Relaxed structures from a DFT study of one added water molecule (whole or as two hydroxyls) in amorphous In-Ga-Zn oxide (In:Ga:Zn = 1:1:2)

They can include metastable forms and reference structures, such as a clean host or a free molecule. Learned potentials proposed many of the starting structures, and made any amorphous part.

A periodic cell (Ga18H2In18O91Zn36), relaxed in r2SCAN:
165
Lattice="12.7859 0 0 0 12.7859 0 0 0 12.7859" pbc="T T T"
O 5.904 6.277 0.026
O 11.107 7.533 0.018
Ga 12.687 8.503 0.108
In 4.879 10.258 0.175
Zn 11.086 11.47 0.246
O 2.508 3.147 0.334
O 12.697 10.327 0.415
In 11.458 2.241 0.536
O 4.926 12.328 0.524
Zn 8.476 3.154 0.571
O 2.596 5.931 0.576
O 6.88 9.636 0.67
O 9.697 10.186 0.718
Zn 7.224 7.621 0.766
O 6.642 2.603 0.935
H 3.259 3.128 0.946
In 10.534 5.514 0.872
O 7.979 12.563 0.982
O 1.524 0.01 1.231
In 1.092 4.552 1.238
H 1.639 7.225 1.156
O 11.18 0.296 1.325
Ga 1.309 10.992 1.398
Zn 6.346 0.667 1.506
O 0.953 7.864 1.489
O 3.068 10.376 1.457
Ga 8.13 10.815 1.455
O 10.075 3.486 1.604
O 8.96 6.948 1.606
Zn 10.076 8.534 1.618
In 4.41 6.476 1.66
O 0.211 2.608 2.045
O 12.111 5.533 2.277
O 4.611 4.558 2.445
Zn 4.111 11.917 2.428
O 6.242 7.277 2.546
Zn 6.232 3.556 2.764
In 1.46 1.094 3.016
Ga 10.939 0.325 3.1
O 3.264 2.116 3.143
Zn 7.946 6.239 3.137
Zn 12.579 7.189 3.066
O 11.288 8.605 3.104
O 0.975 10.4 3.137
O 3.199 7.332 3.236
O 8.021 10.224 3.221
O 5.604 0.202 3.253
O 7.857 4.374 3.297
O 1.663 4.513 3.292
Zn 12.432 3.859 3.432
In 2.953 9.372 3.396
O 4.968 10.161 3.422
Zn 9.507 3.451 3.482
O 9.543 1.401 3.622
Ga 3.429 3.854 3.645
Ga 12.132 10.025 3.873
O 10.774 11.387 3.858
O 2.858 12.469 3.931
In 6.37 8.69 4.04
O 12.422 0.898 4.087
Zn 2.141 6.141 4.346
Ga 4.329 1.125 4.463
O 5.484 2.748 4.507
O 10.98 4.035 4.604
Ga 9.104 10.805 4.552
Zn 6.056 11.536 4.647
O 8.11 7.374 4.767
O 0.357 6.667 4.924
Ga 8.909 1.12 5.29
O 3.295 4.76 5.291
Zn 11.523 5.597 5.548
O 2.881 9.622 5.489
O 8.251 12.231 5.471
O 12.546 9.586 5.612
O 6.804 9.956 5.662
Zn 3.007 11.559 5.675
O 5.187 7.482 5.818
O 4.876 12.502 5.812
Ga 12.183 1.079 5.878
O 8.101 2.643 5.879
O 3.327 1.759 5.975
Ga 6.322 3.148 6.074
Zn 9.38 8.092 6.117
O 9.71 10.009 6.11
Zn 7.109 6.513 6.153
Zn 4.584 5.689 6.402
O 10.407 1.371 6.457
In 0.445 7.923 6.64
Ga 3.802 8.505 6.602
O 0.554 2.227 6.735
O 6.397 4.883 6.665
O 11.014 7.215 6.69
Zn 9.515 3.428 6.839
O 12.757 12.402 6.762
In 2.581 3.428 6.889
In 11.634 10.737 7.043
O 10.931 4.561 7.206
O 2.418 7.428 7.197
Ga 6.579 9.248 7.34
Zn 8.517 11.34 7.273
O 7.779 7.8 7.535
In 4.328 0.69 7.604
O 1.07 4.725 7.597
O 2.667 11.924 7.594
O 5.756 2.331 7.673
Zn 1.298 0.675 7.923
O 4.845 9.236 7.942
O 3.874 4.878 8.056
In 12.386 3.384 8.196
O 10.253 11.56 8.343
O 0.334 9.839 8.389
In 10.021 0.851 8.546
O 7.388 10.405 8.522
O 7.979 0.283 8.553
O 2.8 2.005 8.567
In 11.022 6.167 8.57
O 9.129 2.807 8.746
In 2.172 5.988 8.815
O 0.107 7.122 8.755
Ga 1.746 10.99 8.936
O 11.822 1.578 9.194
In 7.13 2.118 9.194
O 5.195 12.416 9.224
Zn 5.325 4.78 9.329
Zn 7.816 7.29 9.406
Zn 4.573 10.477 9.413
Ga 12.572 8.683 9.746
Ga 6.972 11.842 9.672
O 1.006 12.488 9.668
O 9.435 6.2 9.838
O 11.531 4.393 9.867
O 6.201 6.372 9.962
O 2.82 10.043 10.031
O 10.802 8.995 10.072
Zn 10.125 10.82 10.186
Ga 3.092 2.633 10.269
O 1.869 4.07 10.4
O 7.189 3.824 10.469
In 9.516 3.922 10.533
O 3.187 6.669 10.476
Ga 12.435 0.465 10.583
O 4.508 3.744 10.884
O 8.399 11.502 10.911
O 5.783 10.667 10.982
O 6.677 1.098 11.067
Zn 0.131 3.727 11.083
Zn 5.032 7.202 11.229
Zn 2.643 8.471 11.167
O 11.119 12.165 11.199
O 3.299 1.133 11.284
Zn 9.911 7.692 11.266
O 8.014 8.021 11.323
O 0.725 8.375 11.268
Zn 4.923 0.114 11.362
Zn 7.542 9.844 11.543
Zn 7.236 5.573 11.568
Zn 3.077 5.055 11.716
O 0.169 1.755 11.801
O 9.578 2.125 11.924
Zn 5.989 2.879 11.883
Zn 8.489 0.445 11.992
O 8.927 4.911 12.316
O 4.146 8.435 12.4
Zn 1.962 1.255 12.643
O 12.168 4.32 12.71

A periodic cell (Ga18H2In18O91Zn36), relaxed in HSE06:
165
Lattice="12.7859 0 0 0 12.7859 0 0 0 12.7859" pbc="T T T"
O 5.899 6.289 0.035
O 11.11 7.531 0.009
Ga 12.694 8.493 0.088
In 4.881 10.258 0.184
Zn 11.113 11.464 0.258
O 2.499 3.122 0.356
O 12.718 10.309 0.427
In 11.462 2.238 0.547
O 4.92 12.312 0.541
Zn 8.486 3.16 0.57
O 2.618 5.908 0.582
O 6.881 9.644 0.665
O 9.71 10.189 0.735
Zn 7.221 7.628 0.775
O 6.651 2.592 0.937
In 10.544 5.512 0.864
H 3.246 3.102 0.966
O 7.977 12.553 0.982
H 1.646 7.202 1.134
In 1.098 4.54 1.232
O 1.536 12.774 1.25
O 11.19 0.298 1.337
Ga 1.323 10.968 1.419
Zn 6.347 0.653 1.512
O 0.954 7.833 1.456
O 3.08 10.358 1.474
Ga 8.141 10.811 1.454
O 10.09 3.489 1.597
O 8.964 6.949 1.602
Zn 10.092 8.528 1.62
In 4.418 6.446 1.683
O 0.211 2.598 2.05
O 12.11 5.535 2.26
Zn 4.1 11.927 2.432
O 4.614 4.552 2.477
O 6.235 7.287 2.552
Zn 6.234 3.54 2.78
In 1.459 1.09 3.013
Zn 12.587 7.188 3.045
Ga 10.957 0.324 3.109
Zn 7.947 6.245 3.137
O 11.303 8.606 3.108
O 0.99 10.363 3.148
O 3.246 2.117 3.168
O 3.195 7.329 3.224
O 8.039 10.233 3.225
O 5.592 0.205 3.26
O 7.864 4.376 3.265
O 1.66 4.524 3.274
Zn 12.421 3.87 3.411
In 2.984 9.361 3.403
O 4.984 10.152 3.422
Zn 9.507 3.449 3.473
O 9.563 1.395 3.629
Ga 3.407 3.853 3.647
Ga 12.144 10.016 3.885
O 10.793 11.385 3.862
O 2.85 12.477 3.935
In 6.4 8.708 4.027
O 12.436 0.898 4.097
Zn 2.134 6.14 4.341
Ga 4.325 1.13 4.473
O 5.496 2.729 4.518
O 10.977 4.046 4.593
Ga 9.12 10.818 4.553
Zn 6.03 11.533 4.648
O 8.098 7.383 4.766
O 0.35 6.668 4.92
Ga 8.923 1.127 5.292
O 3.264 4.745 5.292
Zn 11.505 5.599 5.544
O 2.91 9.628 5.479
O 8.28 12.239 5.474
O 12.537 9.582 5.629
O 6.796 9.959 5.659
Zn 3.002 11.566 5.678
O 5.164 7.474 5.821
O 4.867 12.515 5.815
Ga 12.191 1.084 5.884
O 8.112 2.647 5.873
O 3.335 1.776 5.992
Ga 6.334 3.142 6.075
Zn 9.366 8.101 6.125
O 9.717 10.014 6.108
Zn 7.069 6.551 6.16
Zn 4.58 5.667 6.37
O 10.417 1.383 6.459
O 6.392 4.885 6.62
In 0.415 7.909 6.631
Ga 3.797 8.504 6.605
O 10.993 7.199 6.69
O 0.551 2.227 6.757
O 12.75 12.404 6.76
In 2.583 3.427 6.912
Zn 9.515 3.427 6.858
In 11.636 10.748 7.045
O 10.943 4.555 7.212
O 2.389 7.452 7.192
Ga 6.573 9.269 7.34
Zn 8.525 11.346 7.273
O 7.76 7.817 7.539
In 4.337 0.706 7.599
O 1.077 4.706 7.635
O 2.659 11.938 7.593
O 5.779 2.337 7.681
Zn 1.312 0.683 7.921
O 4.844 9.232 7.94
O 3.859 4.894 8.04
In 12.38 3.382 8.204
O 10.257 11.579 8.333
O 0.312 9.862 8.401
In 10.021 0.863 8.533
O 7.372 10.433 8.512
O 7.992 0.307 8.56
O 2.823 2.008 8.576
In 11.02 6.154 8.568
O 0.084 7.133 8.735
O 9.129 2.814 8.755
In 2.172 6.011 8.789
Ga 1.728 11.008 8.928
O 11.802 1.587 9.205
In 7.138 2.129 9.203
O 5.202 12.423 9.188
Zn 5.273 4.796 9.342
Zn 7.812 7.276 9.404
Zn 4.568 10.502 9.393
Ga 12.555 8.689 9.735
Ga 6.973 11.874 9.664
O 0.999 12.506 9.663
O 9.442 6.202 9.827
O 11.525 4.384 9.871
O 6.204 6.346 9.973
O 2.814 10.06 9.997
O 10.796 9.003 10.073
Zn 10.125 10.834 10.177
Ga 3.095 2.616 10.285
O 1.87 4.039 10.424
O 7.222 3.793 10.514
In 9.522 3.91 10.547
O 3.178 6.663 10.454
Ga 12.424 0.465 10.581
O 4.514 3.729 10.879
O 8.395 11.506 10.899
O 6.67 1.078 11.046
O 5.762 10.725 10.988
Zn 0.123 3.71 11.088
Zn 2.64 8.487 11.122
Zn 5.034 7.199 11.232
O 0.72 8.381 11.245
O 11.138 12.145 11.206
O 3.307 1.122 11.298
Zn 9.899 7.702 11.26
O 8.002 8.042 11.299
Zn 4.921 0.078 11.362
Zn 7.512 9.861 11.527
Zn 7.232 5.557 11.578
Zn 3.059 5.056 11.701
O 0.156 1.738 11.812
O 9.585 2.123 11.931
Zn 5.992 2.85 11.883
Zn 8.48 0.441 11.993
O 8.948 4.92 12.313
O 4.149 8.478 12.339
Zn 1.953 1.236 12.646
O 12.183 4.313 12.719

A periodic cell (Ga18H2In18O91Zn36), relaxed in r2SCAN:
165
Lattice="12.7859 0 0 0 12.7859 0 0 0 12.7859" pbc="T T T"
Ga 12.675 8.439 0.138
In 4.859 10.248 0.153
Zn 11.089 11.464 0.255
O 12.683 10.279 0.411
O 2.924 5.379 0.482
O 4.89 12.323 0.514
In 11.535 2.255 0.579
O 3.268 2.673 0.636
Zn 8.496 3.121 0.593
O 6.862 9.655 0.646
H 3.138 3.659 0.651
Zn 7.224 7.642 0.721
O 9.666 10.214 0.697
In 10.448 5.551 0.878
O 6.651 2.616 0.956
O 7.958 12.583 0.982
In 0.962 5.471 1.202
O 1.555 12.766 1.214
O 11.182 0.291 1.332
O 3.046 10.338 1.417
Ga 8.104 10.835 1.447
Ga 1.294 10.969 1.369
Zn 6.32 0.682 1.485
O 0.785 7.569 1.462
H 3.402 2.433 1.599
O 10.119 3.47 1.585
In 4.471 6.43 1.625
O 8.916 6.991 1.599
Zn 10.049 8.566 1.596
O 0.291 2.538 2.005
O 11.857 5.607 2.425
Zn 4.086 11.915 2.404
O 6.252 7.301 2.511
O 4.733 4.629 2.625
Zn 6.297 3.525 2.856
In 1.423 1.057 3.015
Ga 10.902 0.355 3.1
O 1.634 4.709 3.075
Zn 7.927 6.248 3.13
O 3.217 7.321 3.147
Zn 12.404 7.293 3.135
O 0.953 10.361 3.104
O 5.56 0.221 3.225
O 3.217 2.187 3.175
O 11.137 8.707 3.176
O 7.987 10.256 3.218
Zn 12.498 3.867 3.253
O 7.949 4.376 3.285
In 2.961 9.351 3.347
O 4.96 10.178 3.376
Zn 9.62 3.489 3.498
Ga 3.316 3.97 3.536
O 9.511 1.431 3.626
Ga 12.102 10.088 3.875
O 10.739 11.431 3.876
O 2.846 12.498 3.907
In 6.362 8.708 4.008
O 12.396 0.876 4.095
Zn 2.093 6.242 4.301
Ga 4.337 1.163 4.46
O 5.573 2.677 4.545
O 11.155 3.901 4.609
Ga 9.082 10.817 4.552
Zn 6.037 11.552 4.621
O 8.064 7.372 4.769
O 0.324 6.704 4.917
O 3.152 4.769 5.227
Ga 8.867 1.147 5.291
O 2.892 9.646 5.428
Zn 11.58 5.508 5.541
O 8.22 12.248 5.466
O 12.53 9.642 5.61
O 6.759 9.963 5.647
Zn 3 11.575 5.647
O 5.131 7.472 5.765
O 4.86 12.515 5.798
Ga 12.133 1.139 5.867
O 8.078 2.659 5.939
O 3.33 1.786 5.956
Ga 6.303 3.15 6.132
Zn 9.363 8.086 6.087
O 9.675 10.014 6.112
Zn 7.039 6.535 6.159
Zn 4.5 5.68 6.283
O 10.364 1.387 6.468
In 0.365 7.955 6.629
Ga 3.783 8.528 6.561
O 0.519 2.258 6.742
O 6.313 4.903 6.696
O 10.987 7.189 6.659
In 2.501 3.433 6.842
O 12.695 12.453 6.766
Zn 9.502 3.417 6.89
In 11.601 10.772 7.045
O 2.363 7.483 7.128
O 10.92 4.55 7.221
Ga 6.562 9.271 7.333
Zn 8.489 11.362 7.27
O 7.739 7.808 7.527
In 4.301 0.705 7.586
O 1.009 4.75 7.591
O 2.633 11.927 7.567
O 5.709 2.393 7.75
Zn 1.253 0.674 7.902
O 4.82 9.232 7.921
O 3.79 4.901 7.964
In 12.373 3.391 8.252
O 0.295 9.86 8.395
O 10.217 11.571 8.352
O 7.95 0.302 8.549
O 2.744 1.997 8.503
O 7.356 10.429 8.516
In 10.002 0.856 8.554
In 10.994 6.173 8.561
In 2.134 6.064 8.714
O 0.071 7.152 8.739
O 9.119 2.807 8.778
Ga 1.714 11.009 8.925
Zn 5.314 4.746 9.135
O 11.789 1.599 9.225
In 7.115 2.119 9.24
O 5.169 12.427 9.195
Zn 7.779 7.265 9.386
Zn 4.548 10.496 9.38
Ga 6.947 11.867 9.673
O 0.968 12.504 9.656
O 9.409 6.199 9.83
Ga 12.542 8.701 9.759
O 11.538 4.416 9.919
O 6.173 6.294 9.91
O 2.797 10.068 10.014
O 10.77 9.012 10.06
Ga 3.081 2.575 10.198
Zn 10.121 10.843 10.2
O 1.881 4.006 10.425
O 3.172 6.731 10.367
Ga 12.43 0.503 10.605
O 7.241 3.769 10.552
In 9.527 3.903 10.568
O 4.545 3.666 10.729
O 8.388 11.522 10.903
O 5.755 10.687 10.963
O 6.648 1.067 11.083
Zn 2.614 8.504 11.148
O 3.225 1.058 11.186
Zn 0.152 3.828 11.177
Zn 5.064 7.229 11.161
Zn 9.86 7.705 11.239
O 11.13 12.178 11.216
O 7.954 8.038 11.278
O 0.702 8.349 11.27
Zn 4.885 0.105 11.355
Zn 3.219 5.093 11.436
Zn 7.2 5.507 11.549
Zn 7.527 9.869 11.521
O 0.202 1.806 11.82
O 9.611 2.118 11.939
Zn 5.951 2.857 11.913
Zn 8.501 0.452 12
O 8.909 4.908 12.335
O 4.141 8.42 12.338
Zn 1.986 1.226 12.624
O 12.263 4.542 12.783
O 5.912 6.296 12.765
O 11.033 7.558 12.779

A periodic cell (Ga18H2In18O91Zn36), relaxed in HSE06:
165
Lattice="12.7859 0 0 0 12.7859 0 0 0 12.7859" pbc="T T T"
O 12.289 4.567 0.007
Ga 12.678 8.432 0.119
In 4.86 10.246 0.166
Zn 11.111 11.45 0.263
O 12.704 10.264 0.422
O 2.934 5.383 0.49
O 4.889 12.302 0.538
In 11.524 2.224 0.596
Zn 8.502 3.132 0.587
O 6.862 9.661 0.64
O 3.225 2.673 0.658
H 3.114 3.655 0.663
Zn 7.222 7.647 0.729
O 9.674 10.212 0.707
In 10.465 5.552 0.864
O 6.657 2.603 0.953
O 7.953 12.571 0.978
In 0.974 5.484 1.199
O 1.553 12.745 1.233
O 11.18 0.277 1.35
O 0.781 7.561 1.44
O 3.053 10.322 1.433
Ga 8.114 10.83 1.442
Ga 1.304 10.947 1.392
Zn 6.322 0.668 1.496
H 3.366 2.437 1.614
O 10.137 3.472 1.568
In 4.482 6.402 1.646
O 8.921 6.988 1.588
Zn 10.061 8.56 1.599
O 0.26 2.508 2.026
O 11.851 5.617 2.415
Zn 4.081 11.917 2.416
O 6.245 7.309 2.516
O 4.721 4.622 2.652
Zn 6.292 3.518 2.86
In 1.419 1.05 3.016
Ga 10.927 0.349 3.118
O 1.626 4.709 3.062
Zn 7.934 6.253 3.126
O 3.208 7.315 3.13
Zn 12.41 7.297 3.118
O 0.964 10.331 3.118
O 5.553 0.223 3.235
O 3.198 2.186 3.188
Zn 12.477 3.88 3.232
O 7.949 4.379 3.24
O 11.151 8.711 3.178
O 8.008 10.262 3.216
In 2.989 9.338 3.35
O 4.974 10.17 3.369
Zn 9.611 3.481 3.48
Ga 3.294 3.964 3.543
O 9.534 1.423 3.632
Ga 12.112 10.082 3.889
O 10.756 11.427 3.886
O 2.839 12.508 3.911
In 6.397 8.732 3.986
O 12.414 0.862 4.118
Zn 2.084 6.236 4.292
Ga 4.331 1.168 4.465
O 5.582 2.66 4.547
O 11.135 3.917 4.596
Ga 9.094 10.828 4.553
Zn 6.017 11.556 4.626
O 8.059 7.387 4.759
O 0.317 6.706 4.914
O 3.122 4.759 5.231
Ga 8.884 1.152 5.291
O 2.917 9.653 5.413
Zn 11.555 5.513 5.531
O 8.245 12.256 5.468
O 12.521 9.639 5.629
O 6.755 9.968 5.638
Zn 2.991 11.581 5.652
O 5.11 7.468 5.763
O 4.846 12.527 5.798
Ga 12.149 1.142 5.884
O 8.1 2.669 5.921
O 3.341 1.808 5.97
Ga 6.324 3.147 6.119
Zn 9.352 8.096 6.092
O 9.681 10.02 6.111
Zn 4.506 5.657 6.248
Zn 7.005 6.574 6.15
O 10.377 1.396 6.471
O 6.315 4.906 6.625
In 0.335 7.943 6.618
Ga 3.781 8.532 6.556
O 10.967 7.17 6.656
O 0.523 2.26 6.77
O 12.691 12.457 6.782
In 2.513 3.434 6.871
Zn 9.519 3.414 6.896
O 2.338 7.514 7.12
In 11.604 10.783 7.052
O 10.947 4.542 7.231
Ga 6.555 9.291 7.326
Zn 8.498 11.366 7.269
O 7.721 7.825 7.522
In 4.315 0.721 7.577
O 2.626 11.939 7.569
O 5.741 2.397 7.742
O 1.036 4.728 7.653
Zn 1.273 0.682 7.908
O 4.819 9.234 7.911
O 3.793 4.921 7.952
In 12.378 3.389 8.272
O 10.222 11.589 8.342
O 0.275 9.886 8.411
In 10.004 0.868 8.541
O 2.78 1.998 8.516
O 7.34 10.453 8.503
O 7.966 0.325 8.553
In 10.997 6.16 8.558
In 2.151 6.1 8.683
O 0.052 7.165 8.715
O 9.12 2.815 8.781
Ga 1.698 11.028 8.923
O 11.773 1.604 9.239
In 7.124 2.13 9.238
Zn 5.272 4.753 9.166
O 5.18 12.432 9.152
Zn 7.777 7.256 9.376
Zn 4.542 10.523 9.357
Ga 12.53 8.707 9.749
Ga 6.949 11.896 9.659
O 0.972 12.526 9.665
O 9.417 6.206 9.812
O 11.53 4.403 9.929
O 6.178 6.277 9.919
O 2.793 10.077 9.98
O 10.767 9.019 10.059
Ga 3.092 2.544 10.223
Zn 10.119 10.853 10.19
O 3.158 6.711 10.36
O 1.879 3.939 10.479
Ga 12.418 0.499 10.606
O 7.262 3.745 10.58
In 9.532 3.886 10.577
O 4.547 3.652 10.732
O 8.38 11.522 10.888
O 5.727 10.747 10.97
O 6.644 1.05 11.056
Zn 2.613 8.515 11.111
O 3.244 1.039 11.216
Zn 0.137 3.805 11.198
Zn 5.066 7.22 11.168
Zn 9.85 7.717 11.23
O 11.145 12.158 11.221
O 7.943 8.056 11.251
O 0.699 8.356 11.251
Zn 4.893 0.057 11.362
Zn 3.183 5.076 11.438
Zn 7.492 9.882 11.504
Zn 7.206 5.505 11.551
O 0.177 1.782 11.843
O 9.611 2.111 11.941
Zn 5.96 2.831 11.907
Zn 8.486 0.445 11.996
O 8.933 4.916 12.323
O 4.147 8.459 12.286
Zn 1.974 1.201 12.63
O 5.912 6.302 12.774
O 11.034 7.56 12.77
